Relaxed structures from a DFT study of the reaction O-H* + SiH3(NiPr2) → O-SiH3* + HNiPr2 (first ligand exchange) on α-cristobalite SiO2(101) with 4.9 single silanols per nm²

They can include metastable forms and reference structures, such as a clean host or a free molecule. Learned potentials proposed many of the starting structures, and made any amorphous part.

A slab (C6H33NO64Si33), relaxed in r2SCAN+rVV10 with the first 40 atoms held:
137
Lattice="12.8567 0 0 -2.0524 12.6918 0 0 0 27.5" pbc="T T F"
H 7.08 2.814 6
H 3.353 5.987 6
H -0.375 9.16 6
H 8.755 12.333 6
H 1.73 0.184 6.474
H 10.859 3.357 6.474
H 7.132 6.53 6.474
H 3.405 9.703 6.474
O 5.86 1.102 7.332
O 2.133 4.275 7.332
O 11.262 7.448 7.332
O 7.535 10.621 7.332
Si 6.589 2.542 7.355
Si 2.862 5.715 7.355
Si -0.866 8.888 7.355
Si 8.264 12.061 7.355
Si 2.254 0.295 7.843
O 9.267 0.518 7.773
Si 11.383 3.467 7.843
O 5.539 3.691 7.773
Si 7.656 6.64 7.843
O 1.812 6.864 7.773
Si 3.929 9.813 7.843
O 10.941 10.037 7.773
O 0 2.816 7.898
O 9.129 5.989 7.898
O 5.402 9.162 7.898
O 1.675 12.335 7.898
Si 5.232 0.017 8.345
O 2.383 1.84 8.29
Si 1.505 3.19 8.345
O 11.512 5.013 8.29
Si 10.634 6.363 8.345
O 7.785 8.186 8.29
Si 6.907 9.536 8.345
O 4.058 11.358 8.29
O 7.806 2.577 8.414
O 4.078 5.75 8.414
O 0.351 8.923 8.414
O 9.481 12.096 8.414
Si 10.776 11.238 8.848
Si 9.107 1.72 8.853
O 10.408 2.677 8.863
Si 5.377 4.892 8.855
O 6.681 5.846 8.864
Si 1.65 8.067 8.854
O 2.955 9.018 8.864
O -0.775 12.189 8.865
O 5.273 0.635 9.833
O 1.53 3.823 9.828
O 10.667 7.001 9.825
O 6.923 10.168 9.828
O 10.534 10.655 10.333
O 8.928 1.157 10.355
O 5.181 4.333 10.36
O 1.447 7.516 10.361
O 0.088 2.139 11.239
O 9.197 5.325 11.211
O 5.47 8.501 11.247
O 1.745 11.67 11.241
Si 4.607 0.38 11.278
Si 0.869 3.558 11.271
Si 9.984 6.74 11.255
Si 6.257 9.92 11.272
O 3.596 1.604 11.587
O -0.156 4.759 11.613
O 8.96 7.938 11.592
O 5.244 11.126 11.617
Si 9.393 1.367 11.893
Si 5.646 4.53 11.901
Si 1.906 7.717 11.901
Si 11.039 10.839 11.857
O -0.35 10.198 12.026
O 10.864 0.757 12.148
O 7.125 3.933 12.136
O 3.379 7.107 12.138
O -1.683 12.4 12.249
O 9.508 2.933 12.28
O 5.745 6.092 12.304
O 2.005 9.271 12.333
O 5.753 0.384 12.417
Si 12.419 1.1 12.375
O 2.026 3.569 12.402
Si 8.672 4.308 12.365
O 11.135 6.743 12.395
Si 4.924 7.48 12.387
O 7.42 9.92 12.397
Si 1.165 10.659 12.372
Si 3.353 2.705 12.747
Si -0.394 5.89 12.748
Si 8.737 9.054 12.747
O 8.334 0.596 12.831
O 4.606 3.725 12.845
O 0.863 6.901 12.836
O 10.007 10.052 12.827
Si 5.046 12.245 12.781
O -0.19 1.775 13.842
O 8.893 5.031 13.815
O 5.104 8.186 13.848
O 1.312 11.446 13.769
H 3.35 1.032 14.218
H 0.719 1.726 14.17
O 3.028 1.943 14.15
H 9.79 4.97 14.171
O -0.718 5.173 14.178
H 8.68 7.385 14.232
H 6.007 8.226 14.189
O 8.431 8.315 14.166
H 4.718 10.599 14.242
O 4.922 11.54 14.232
H -0.383 4.277 14.301
H -0.615 8.952 14.432
H 1.067 11.064 14.673
H 1.973 8.846 14.793
H -1.628 11.338 14.898
H -0.736 7.579 15.534
C -0.713 8.669 15.483
H 1.628 7.443 15.802
C 1.75 8.528 15.812
H 11.178 9.032 15.842
H 2.768 12.251 15.761
Si -0.974 11.557 16.201
H 1.405 0.303 16.337
C 0.462 9.181 16.308
N 0.554 10.674 16.256
H 2.616 8.752 16.432
H 3.621 0.591 16.571
C 2.263 12.452 16.707
C 1.557 11.21 17.236
H 2.313 10.43 17.339
H 10.945 11.172 17.289
H 5.072 0.082 17.426
H 0.297 8.883 17.355
C 0.958 11.454 18.62
H 0.274 12.307 18.612
H 0.412 10.581 18.982
H 1.749 11.678 19.338

A slab (C6H33NO64Si33), relaxed in r2SCAN+rVV10 with the first 40 atoms held:
137
Lattice="12.8567 0 0 -2.0524 12.6918 0 0 0 27.5" pbc="T T F"
H 7.08 2.814 6
H 3.353 5.987 6
H -0.375 9.16 6
H 8.755 12.333 6
H 1.73 0.184 6.474
H 10.859 3.357 6.474
H 7.132 6.53 6.474
H 3.405 9.703 6.474
O 5.86 1.102 7.332
O 2.133 4.275 7.332
O 11.262 7.448 7.332
O 7.535 10.621 7.332
Si 6.589 2.542 7.355
Si 2.862 5.715 7.355
Si -0.866 8.888 7.355
Si 8.264 12.061 7.355
Si 2.254 0.295 7.843
O 9.267 0.518 7.773
Si 11.383 3.467 7.843
O 5.539 3.691 7.773
Si 7.656 6.64 7.843
O 1.812 6.864 7.773
Si 3.929 9.813 7.843
O 10.941 10.037 7.773
O 0 2.816 7.898
O 9.129 5.989 7.898
O 5.402 9.162 7.898
O 1.675 12.335 7.898
Si 5.232 0.017 8.345
O 2.383 1.84 8.29
Si 1.505 3.19 8.345
O 11.512 5.013 8.29
Si 10.634 6.363 8.345
O 7.785 8.186 8.29
Si 6.907 9.536 8.345
O 4.058 11.358 8.29
O 7.806 2.577 8.414
O 4.078 5.75 8.414
O 0.351 8.923 8.414
O 9.481 12.096 8.414
Si 10.775 11.238 8.847
Si 9.107 1.72 8.852
O 10.408 2.678 8.862
Si 5.378 4.892 8.855
O 6.68 5.847 8.864
Si 1.65 8.068 8.856
O 2.955 9.019 8.864
O -0.774 12.187 8.866
O 5.275 0.62 9.839
O 1.528 3.826 9.828
O 10.664 7.009 9.82
O 6.92 10.174 9.827
O 10.518 10.659 10.33
O 8.936 1.154 10.354
O 5.186 4.322 10.357
O 1.455 7.524 10.367
O 0.108 2.126 11.236
O 9.195 5.332 11.206
O 5.476 8.508 11.247
Si 4.618 0.376 11.289
Si 0.873 3.553 11.272
Si 9.985 6.745 11.252
Si 6.259 9.928 11.274
O 1.755 11.666 11.286
O 3.606 1.604 11.58
O -0.163 4.741 11.626
O 8.963 7.943 11.596
O 5.249 11.134 11.63
Si 11.04 10.832 11.849
Si 9.408 1.372 11.889
Si 5.656 4.524 11.895
Si 1.915 7.711 11.911
O -0.351 10.183 11.983
O 10.877 0.757 12.148
O 7.135 3.926 12.137
O 3.393 7.111 12.143
O 9.527 2.94 12.264
O 5.759 6.088 12.282
O -1.672 12.39 12.256
O 5.763 0.391 12.429
Si 12.433 1.093 12.375
O 2.036 3.571 12.398
Si 8.682 4.309 12.361
O 11.144 6.747 12.38
Si 4.941 7.476 12.383
O 1.996 9.258 12.372
O 7.427 9.929 12.394
Si 1.148 10.642 12.389
Si 3.362 2.705 12.74
Si -0.395 5.886 12.747
Si 8.741 9.061 12.748
O 8.348 0.61 12.831
O 4.615 3.723 12.843
O 0.881 6.871 12.833
O 10.012 10.057 12.832
Si 5.062 12.259 12.791
O -0.169 1.766 13.841
O 8.909 5.026 13.811
O 5.143 8.164 13.848
O 1.23 11.398 13.815
H 0.751 1.75 14.143
O 3.032 1.929 14.136
H 3.333 1.009 14.177
H 9.813 4.978 14.154
O -0.756 5.196 14.182
H 6.053 8.218 14.169
O 8.426 8.33 14.17
H 8.698 7.409 14.256
H 4.704 10.644 14.287
O 4.958 11.572 14.251
H -0.376 4.329 14.36
H -0.867 8.616 14.451
H 0.955 10.89 14.648
H 2.846 9.573 14.906
H -1.237 11.766 14.858
H 10.736 10.415 15.574
Si -0.252 8.586 15.797
C -1.578 11.335 15.802
H 0.728 7.486 15.864
H 2.741 8.207 16.014
C 2.893 9.284 15.957
N 0.55 10.131 16.128
H 2.815 0.171 16.178
H 3.9 9.489 16.323
H 10.565 12.026 16.253
C -0.399 11.117 16.743
H -1.319 8.346 16.806
C 1.888 10.069 16.79
H 2.249 11.1 16.814
C 0.261 12.454 17.056
H 1.542 0.472 17.357
H -0.786 10.701 17.686
H 0.985 12.395 17.867
H 1.476 8.502 18.229
C 1.82 9.54 18.218
H 2.81 9.566 18.679
H 1.146 10.129 18.841

A slab (C6H33NO64Si33), relaxed in r2SCAN+rVV10 with the first 40 atoms held:
137
Lattice="12.8567 0 0 -2.0524 12.6918 0 0 0 27.5" pbc="T T F"
H 7.08 2.814 6
H 3.353 5.987 6
H -0.375 9.16 6
H 8.755 12.333 6
H 1.73 0.184 6.474
H 10.859 3.357 6.474
H 7.132 6.53 6.474
H 3.405 9.703 6.474
O 5.86 1.102 7.332
O 2.133 4.275 7.332
O 11.262 7.448 7.332
O 7.535 10.621 7.332
Si 6.589 2.542 7.355
Si 2.862 5.715 7.355
Si -0.866 8.888 7.355
Si 8.264 12.061 7.355
Si 2.254 0.295 7.843
O 9.267 0.518 7.773
Si 11.383 3.467 7.843
O 5.539 3.691 7.773
Si 7.656 6.64 7.843
O 1.812 6.864 7.773
Si 3.929 9.813 7.843
O 10.941 10.037 7.773
O 0 2.816 7.898
O 9.129 5.989 7.898
O 5.402 9.162 7.898
O 1.675 12.335 7.898
Si 5.232 0.017 8.345
O 2.383 1.84 8.29
Si 1.505 3.19 8.345
O 11.512 5.013 8.29
Si 10.634 6.363 8.345
O 7.785 8.186 8.29
Si 6.907 9.536 8.345
O 4.058 11.358 8.29
O 7.806 2.577 8.414
O 4.078 5.75 8.414
O 0.351 8.923 8.414
O 9.481 12.096 8.414
Si 10.775 11.238 8.847
Si 9.107 1.72 8.853
O 10.408 2.677 8.863
Si 5.377 4.892 8.856
O 6.681 5.846 8.864
Si 1.65 8.068 8.858
O 2.956 9.017 8.864
O -0.774 12.187 8.866
O 5.274 0.628 9.836
O 1.532 3.822 9.828
O 10.667 7.002 9.824
O 6.931 10.168 9.827
O 10.517 10.659 10.331
O 8.928 1.156 10.355
O 5.183 4.332 10.36
O 1.447 7.534 10.372
O 0.099 2.125 11.233
O 9.202 5.32 11.21
O 5.484 8.493 11.24
O 1.765 11.647 11.248
Si 4.615 0.365 11.283
Si 0.873 3.547 11.269
Si 9.989 6.735 11.256
Si 6.265 9.914 11.27
O 3.598 1.584 11.593
O -0.159 4.742 11.612
O 8.964 7.932 11.597
O 5.249 11.119 11.61
Si 9.397 1.362 11.893
Si 5.647 4.523 11.902
Si 1.906 7.716 11.916
Si 11.035 10.835 11.851
O -0.353 10.19 11.986
O 10.869 0.753 12.144
O 7.129 3.931 12.137
O 3.386 7.117 12.136
O 9.51 2.927 12.281
O 5.743 6.085 12.309
O -1.681 12.392 12.258
O 5.76 0.372 12.424
Si 12.424 1.094 12.375
O 2.032 3.56 12.397
Si 8.676 4.304 12.366
O 11.144 6.738 12.39
Si 4.932 7.478 12.384
O 1.987 9.26 12.389
O 7.427 9.918 12.395
Si 1.152 10.651 12.375
Si 3.355 2.692 12.748
Si -0.392 5.874 12.745
Si 8.742 9.05 12.75
O 8.341 0.586 12.83
O 4.61 3.711 12.841
O 0.875 6.873 12.839
O 10.014 10.046 12.829
Si 5.056 12.232 12.779
O -0.187 1.778 13.836
O 8.9 5.028 13.814
O 5.123 8.192 13.84
O 1.246 11.468 13.761
H 3.329 1.017 14.212
H 0.723 1.731 14.165
O 3.024 1.934 14.151
H 9.8 4.972 14.164
O -0.733 5.159 14.173
H 8.683 7.384 14.238
H 6.026 8.209 14.186
O 8.43 8.313 14.169
H 4.79 10.561 14.225
O 4.934 11.514 14.224
H -0.396 4.265 14.304
H -0.603 9.196 14.298
H 0.994 11.107 14.667
H -1.687 11.424 15.105
H -0.583 7.669 15.183
C -0.635 8.753 15.292
H 2.811 12.172 15.547
H 1.454 8.909 15.707
H 11.247 8.985 15.734
C 0.51 9.209 16.185
N 0.564 10.698 16.287
Si -0.947 11.588 16.373
H 1.461 0.324 16.539
H 3.772 0.552 16.455
C 2.399 12.392 16.53
C 1.696 11.184 17.14
H 5.279 0.002 17.174
H 2.415 10.358 17.157
H 0.386 7.417 17.364
C 0.416 8.495 17.531
H 11.027 11.182 17.5
H -0.499 8.779 18.057
H 1.268 8.705 18.177
C 1.281 11.498 18.578
H 0.665 12.4 18.611
H 0.72 10.686 19.037
H 2.166 11.691 19.187

A slab (C6H33NO64Si33), relaxed in r2SCAN+rVV10 with the first 40 atoms held:
137
Lattice="12.8567 0 0 -2.0524 12.6918 0 0 0 27.5" pbc="T T F"
H 7.08 2.814 6
H 3.353 5.987 6
H -0.375 9.16 6
H 8.755 12.333 6
H 1.73 0.184 6.474
H 10.859 3.357 6.474
H 7.132 6.53 6.474
H 3.405 9.703 6.474
O 5.86 1.102 7.332
O 2.133 4.275 7.332
O 11.262 7.448 7.332
O 7.535 10.621 7.332
Si 6.589 2.542 7.355
Si 2.862 5.715 7.355
Si -0.866 8.888 7.355
Si 8.264 12.061 7.355
Si 2.254 0.294 7.843
O 9.266 0.518 7.774
Si 11.383 3.467 7.843
O 5.539 3.691 7.774
Si 7.656 6.64 7.843
O 1.812 6.864 7.774
Si 3.929 9.813 7.843
O 10.942 10.037 7.774
O 0 2.816 7.898
O 9.129 5.989 7.898
O 5.402 9.162 7.898
O 1.675 12.335 7.898
Si 5.232 0.017 8.345
O 2.383 1.84 8.29
Si 1.505 3.19 8.345
O 11.512 5.013 8.29
Si 10.634 6.363 8.345
O 7.785 8.186 8.29
Si 6.907 9.536 8.345
O 4.058 11.358 8.29
O 7.806 2.577 8.414
O 4.078 5.75 8.414
O 0.351 8.923 8.414
O 9.48 12.096 8.414
Si 10.776 11.238 8.848
Si 9.107 1.72 8.853
O 10.408 2.676 8.863
Si 5.377 4.892 8.856
O 6.681 5.846 8.864
Si 1.649 8.067 8.854
O 2.955 9.018 8.864
O -0.775 12.189 8.865
O 5.272 0.635 9.833
O 1.531 3.824 9.828
O 10.667 7.003 9.824
O 6.922 10.168 9.829
O 10.537 10.656 10.334
O 8.928 1.157 10.356
O 5.184 4.333 10.361
O 1.444 7.516 10.361
O 0.085 2.144 11.237
O 9.191 5.331 11.209
O 5.463 8.507 11.25
O 1.74 11.673 11.242
Si 4.605 0.383 11.278
Si 0.868 3.562 11.269
Si 9.981 6.744 11.254
Si 6.254 9.923 11.273
O 3.596 1.609 11.585
O -0.156 4.765 11.61
O 8.96 7.945 11.589
O 5.244 11.134 11.616
Si 9.393 1.371 11.893
Si 5.646 4.534 11.903
Si 1.903 7.718 11.901
Si 11.038 10.843 11.86
O -0.352 10.201 12.035
O 7.125 3.938 12.145
O 3.375 7.106 12.138
O 10.863 0.76 12.151
O -1.683 12.405 12.247
O 9.509 2.938 12.274
O 5.744 6.097 12.301
O 2.005 9.273 12.33
O 5.751 0.386 12.418
Si 12.418 1.105 12.375
O 2.023 3.572 12.401
Si 8.672 4.313 12.366
O 11.131 6.745 12.394
Si 4.919 7.482 12.387
O 7.416 9.92 12.399
Si 1.165 10.661 12.374
Si 3.352 2.709 12.746
Si -0.397 5.893 12.746
Si 8.736 9.057 12.747
O 8.332 0.604 12.832
O 4.604 3.729 12.845
O 0.859 6.906 12.837
O 10.003 10.06 12.827
Si 5.047 12.252 12.781
O -0.189 1.78 13.84
O 8.903 5.035 13.815
O 1.321 11.447 13.771
O 5.093 8.184 13.85
O 3.025 1.947 14.149
H 3.354 1.04 14.223
H 0.722 1.732 14.167
H 9.805 4.985 14.158
O -0.725 5.173 14.174
H 8.679 7.384 14.228
H 5.996 8.24 14.189
O 8.435 8.316 14.165
H 4.68 10.617 14.246
O 4.93 11.547 14.233
H -0.39 4.278 14.298
H -0.618 8.942 14.458
H 1.071 11.069 14.675
H 1.956 8.835 14.786
H -1.626 11.322 14.886
C -0.703 8.662 15.511
H -0.712 7.573 15.565
C 1.764 8.551 15.821
H 2.762 12.262 15.769
H 1.669 7.464 15.854
H 11.187 9.015 15.879
Si -0.983 11.555 16.192
H 1.384 0.305 16.318
C 0.473 9.193 16.324
N 0.551 10.686 16.262
H 2.638 8.82 16.412
H 3.609 0.609 16.559
C 2.251 12.473 16.709
C 1.543 11.236 17.246
H 10.931 11.173 17.277
H 5.054 0.113 17.429
H 0.32 8.9 17.374
H 2.299 10.459 17.366
C 0.929 11.494 18.62
H 0.243 12.345 18.596
H 0.383 10.624 18.988
H 1.713 11.73 19.343

A slab (H18O64Si33), relaxed in r2SCAN+rVV10 with the first 40 atoms held:
115
Lattice="12.8567 0 0 -2.0524 12.6918 0 0 0 27.5" pbc="T T F"
H 7.08 2.814 6
H 3.353 5.987 6
H -0.375 9.16 6
H 8.755 12.333 6
H 1.73 0.184 6.474
H 10.859 3.357 6.474
H 7.132 6.53 6.474
H 3.405 9.703 6.474
O 5.86 1.102 7.332
O 2.133 4.275 7.332
O 11.262 7.448 7.332
O 7.535 10.621 7.332
Si 6.589 2.542 7.355
Si 2.862 5.715 7.355
Si -0.866 8.888 7.355
Si 8.264 12.061 7.355
Si 2.254 0.295 7.843
O 9.267 0.518 7.773
Si 11.383 3.467 7.843
O 5.539 3.691 7.773
Si 7.656 6.64 7.843
O 1.812 6.864 7.773
Si 3.929 9.813 7.843
O 10.941 10.037 7.773
O 0 2.816 7.898
O 9.129 5.989 7.898
O 5.402 9.162 7.898
O 1.675 12.335 7.898
Si 5.232 0.017 8.345
O 2.383 1.84 8.29
Si 1.505 3.19 8.345
O 11.512 5.013 8.29
Si 10.634 6.363 8.345
O 7.785 8.186 8.29
Si 6.907 9.536 8.345
O 4.058 11.358 8.29
O 7.806 2.577 8.414
O 4.078 5.75 8.414
O 0.351 8.923 8.414
O 9.481 12.096 8.414
Si 10.775 11.237 8.85
Si 9.107 1.72 8.853
O 10.408 2.677 8.863
Si 5.379 4.894 8.852
O 6.681 5.848 8.863
Si 1.65 8.065 8.854
O 2.952 9.021 8.864
O -0.774 12.187 8.866
O 5.24 0.626 9.843
O 1.531 3.824 9.826
O 10.668 7.009 9.82
O 6.935 10.18 9.82
O 10.529 10.665 10.339
O 8.927 1.154 10.354
O 5.195 4.329 10.355
O 1.46 7.496 10.356
O 0.108 2.124 11.237
O 9.218 5.326 11.212
O 5.46 8.522 11.219
Si 4.599 0.397 11.307
Si 0.865 3.556 11.266
Si 9.994 6.747 11.255
Si 6.26 9.932 11.258
O 1.734 11.686 11.306
O -0.17 4.75 11.603
O 8.964 7.942 11.591
O 5.252 11.145 11.595
O 3.606 1.625 11.652
Si 9.405 1.361 11.889
Si 5.679 4.551 11.885
Si 1.926 7.686 11.896
Si 11.036 10.833 11.865
O -0.352 10.185 12.01
O 10.876 0.747 12.133
O 7.148 3.937 12.133
O 3.407 7.093 12.134
O 9.524 2.926 12.273
O 5.794 6.118 12.261
O 2.022 9.246 12.308
O -1.675 12.389 12.278
O 5.763 0.399 12.431
Si 12.429 1.093 12.377
O 2.022 3.589 12.395
Si 8.697 4.306 12.367
O 11.153 6.759 12.385
Si 4.95 7.49 12.366
O 7.418 9.929 12.386
Si 1.161 10.609 12.372
Si -0.392 5.882 12.743
Si 8.73 9.056 12.745
O 8.348 0.587 12.831
Si 3.365 2.773 12.771
O 4.629 3.777 12.84
O 0.886 6.87 12.83
O 10.006 10.047 12.835
Si 5.053 12.246 12.772
O -0.197 1.786 13.836
O 8.922 5.021 13.817
O 5.164 8.196 13.821
O 1.25 11.263 13.836
H 0.701 1.733 14.19
O 3.02 2.126 14.224
H 9.824 4.971 14.166
O -0.748 5.165 14.162
H 6.067 8.172 14.167
O 8.379 8.317 14.153
H 4.929 10.556 14.231
O 4.858 11.516 14.203
H -0.389 4.284 14.314
H 8.695 7.413 14.267
H 3.677 1.571 14.657
Si 1.721 11.329 15.398
H 2.367 12.647 15.631
H 2.664 10.238 15.718
H 0.52 11.235 16.259

A slab (H18O64Si33), relaxed in r2SCAN+rVV10 with the first 40 atoms held:
115
Lattice="12.8567 0 0 -2.0524 12.6918 0 0 0 27.5" pbc="T T F"
H 7.08 2.814 6
H 3.353 5.987 6
H -0.375 9.16 6
H 8.755 12.333 6
H 1.73 0.184 6.474
H 10.859 3.357 6.474
H 7.132 6.53 6.474
H 3.405 9.703 6.474
O 5.86 1.102 7.332
O 2.133 4.275 7.332
O 11.262 7.448 7.332
O 7.535 10.621 7.332
Si 6.589 2.542 7.355
Si 2.862 5.715 7.355
Si -0.866 8.888 7.355
Si 8.264 12.061 7.355
Si 2.254 0.295 7.843
O 9.267 0.518 7.773
Si 11.383 3.467 7.843
O 5.539 3.691 7.773
Si 7.656 6.64 7.843
O 1.812 6.864 7.773
Si 3.929 9.813 7.843
O 10.941 10.037 7.773
O 0 2.816 7.898
O 9.129 5.989 7.898
O 5.402 9.162 7.898
O 1.675 12.335 7.898
Si 5.232 0.017 8.345
O 2.383 1.84 8.29
Si 1.505 3.19 8.345
O 11.512 5.013 8.29
Si 10.634 6.363 8.345
O 7.785 8.186 8.29
Si 6.907 9.536 8.345
O 4.058 11.358 8.29
O 7.806 2.577 8.414
O 4.078 5.75 8.414
O 0.351 8.923 8.414
O 9.481 12.096 8.414
Si 9.107 1.721 8.85
O 10.408 2.676 8.863
Si 5.378 4.891 8.853
O 6.679 5.848 8.863
Si 1.65 8.065 8.853
O 2.952 9.02 8.864
Si 10.779 11.238 8.852
O -0.774 12.192 8.864
O 5.255 0.651 9.827
O 1.529 3.835 9.822
O 10.664 7.01 9.82
O 6.902 10.168 9.831
O 5.191 4.304 10.347
O 8.927 1.151 10.351
O 1.453 7.493 10.352
O 10.574 10.669 10.35
O 0.083 2.169 11.238
O 9.174 5.369 11.222
O 1.743 11.685 11.248
Si 4.583 0.409 11.268
Si 0.859 3.591 11.263
Si 9.979 6.775 11.255
O 5.455 8.539 11.299
Si 6.251 9.948 11.291
O 3.565 1.62 11.595
O -0.164 4.794 11.596
O 8.975 7.994 11.578
O 5.255 11.173 11.637
Si 9.408 1.389 11.879
Si 5.663 4.525 11.882
Si 1.927 7.691 11.89
Si 11.058 10.874 11.883
O 10.871 0.767 12.143
O 7.137 3.919 12.135
O 3.393 7.072 12.128
O -0.328 10.253 12.101
O 9.533 2.958 12.235
O 5.778 6.092 12.237
O 2.048 9.257 12.274
O -1.668 12.438 12.263
O 5.736 0.431 12.402
Si 12.421 1.132 12.379
O 2.02 3.614 12.39
Si 8.679 4.322 12.363
O 11.133 6.776 12.389
Si 4.934 7.461 12.401
O 7.43 9.968 12.398
Si 1.213 10.633 12.368
Si 3.339 2.745 12.741
Si -0.402 5.915 12.744
Si 8.745 9.095 12.747
O 8.345 0.634 12.836
O 4.613 3.737 12.831
O 0.867 6.913 12.834
O 10.014 10.095 12.842
Si 5.035 12.313 12.768
O -0.204 1.817 13.84
O 8.907 5.006 13.825
O 1.404 11.317 13.838
O 5.106 8.072 13.893
H 0.7 1.774 14.18
O 2.989 2.017 14.157
H 9.811 4.959 14.168
O -0.755 5.188 14.158
H 6.009 8.166 14.223
O 8.418 8.346 14.152
O 4.785 11.641 14.211
H 3.361 1.141 14.306
H -0.373 4.319 14.321
H 8.742 7.445 14.266
H 2.246 11.139 14.272
H 6.709 10.318 15.295
Si 5.524 11.151 15.598
H 4.53 10.367 16.363
H 5.938 12.341 16.377

A slab (H18O64Si33), relaxed in r2SCAN+rVV10 with the first 40 atoms held:
115
Lattice="12.8567 0 0 -2.0524 12.6918 0 0 0 27.5" pbc="T T F"
H 7.08 2.814 6
H 3.353 5.987 6
H -0.375 9.16 6
H 8.755 12.333 6
H 1.73 0.184 6.474
H 10.859 3.357 6.474
H 7.132 6.53 6.474
H 3.405 9.703 6.474
O 5.86 1.102 7.332
O 2.133 4.275 7.332
O 11.262 7.448 7.332
O 7.535 10.621 7.332
Si 6.589 2.542 7.355
Si 2.862 5.715 7.355
Si -0.866 8.888 7.355
Si 8.264 12.061 7.355
Si 2.254 0.295 7.843
O 9.267 0.518 7.773
Si 11.383 3.467 7.843
O 5.539 3.691 7.773
Si 7.656 6.64 7.843
O 1.812 6.864 7.773
Si 3.929 9.813 7.843
O 10.941 10.037 7.773
O 0 2.816 7.898
O 9.129 5.989 7.898
O 5.402 9.162 7.898
O 1.675 12.335 7.898
Si 5.232 0.017 8.345
O 2.383 1.84 8.29
Si 1.505 3.19 8.345
O 11.512 5.013 8.29
Si 10.634 6.363 8.345
O 7.785 8.186 8.29
Si 6.907 9.536 8.345
O 4.058 11.358 8.29
O 7.806 2.577 8.414
O 4.078 5.75 8.414
O 0.351 8.923 8.414
O 9.481 12.096 8.414
Si 9.108 1.721 8.85
O 10.409 2.678 8.863
Si 5.378 4.891 8.853
O 6.679 5.848 8.863
Si 1.649 8.065 8.855
O 2.952 9.02 8.864
Si 10.776 11.238 8.85
O -0.773 12.188 8.865
O 5.255 0.633 9.835
O 1.536 3.834 9.822
O 10.67 7.012 9.818
O 6.908 10.166 9.832
O 5.191 4.302 10.346
O 10.542 10.67 10.344
O 8.936 1.156 10.352
O 1.452 7.509 10.361
O 0.121 2.138 11.23
O 9.182 5.358 11.204
Si 4.604 0.406 11.288
Si 0.874 3.572 11.263
Si 9.984 6.764 11.25
O 5.45 8.545 11.297
Si 6.256 9.95 11.292
O 1.744 11.692 11.297
O 3.589 1.624 11.603
O -0.167 4.76 11.597
O 8.974 7.975 11.58
O 5.271 11.182 11.636
Si 9.423 1.392 11.879
Si 5.668 4.528 11.879
Si 1.919 7.685 11.903
Si 11.048 10.849 11.869
O -0.338 10.206 12.027
O 10.889 0.771 12.136
O 7.143 3.921 12.13
O 3.392 7.077 12.13
O 9.546 2.961 12.241
O 5.78 6.098 12.226
O 2.018 9.243 12.335
O -1.663 12.408 12.274
O 5.763 0.436 12.412
Si 12.443 1.113 12.375
O 2.032 3.608 12.392
Si 8.685 4.321 12.354
O 11.138 6.755 12.384
Si 4.935 7.464 12.397
O 7.435 9.955 12.401
Si 1.182 10.622 12.372
Si 3.355 2.746 12.748
Si -0.403 5.884 12.741
Si 8.744 9.075 12.75
O 8.365 0.641 12.835
O 4.622 3.747 12.837
O 0.868 6.879 12.836
O 10.02 10.068 12.843
Si 5.06 12.311 12.781
O -0.178 1.808 13.832
O 8.91 5.026 13.81
O 1.33 11.353 13.825
O 5.111 8.065 13.892
H 0.732 1.779 14.162
O 3.008 2.016 14.163
H 9.813 4.977 14.156
O -0.757 5.157 14.156
H 8.703 7.404 14.241
H 6.013 8.171 14.218
O 8.419 8.322 14.154
O 4.857 11.636 14.215
H 3.4 1.148 14.312
H -0.412 4.268 14.293
H 1.498 10.795 14.587
H 6.436 10.124 15.553
Si 5.248 11 15.664
H 4.085 10.222 16.153
H 5.537 12.098 16.616
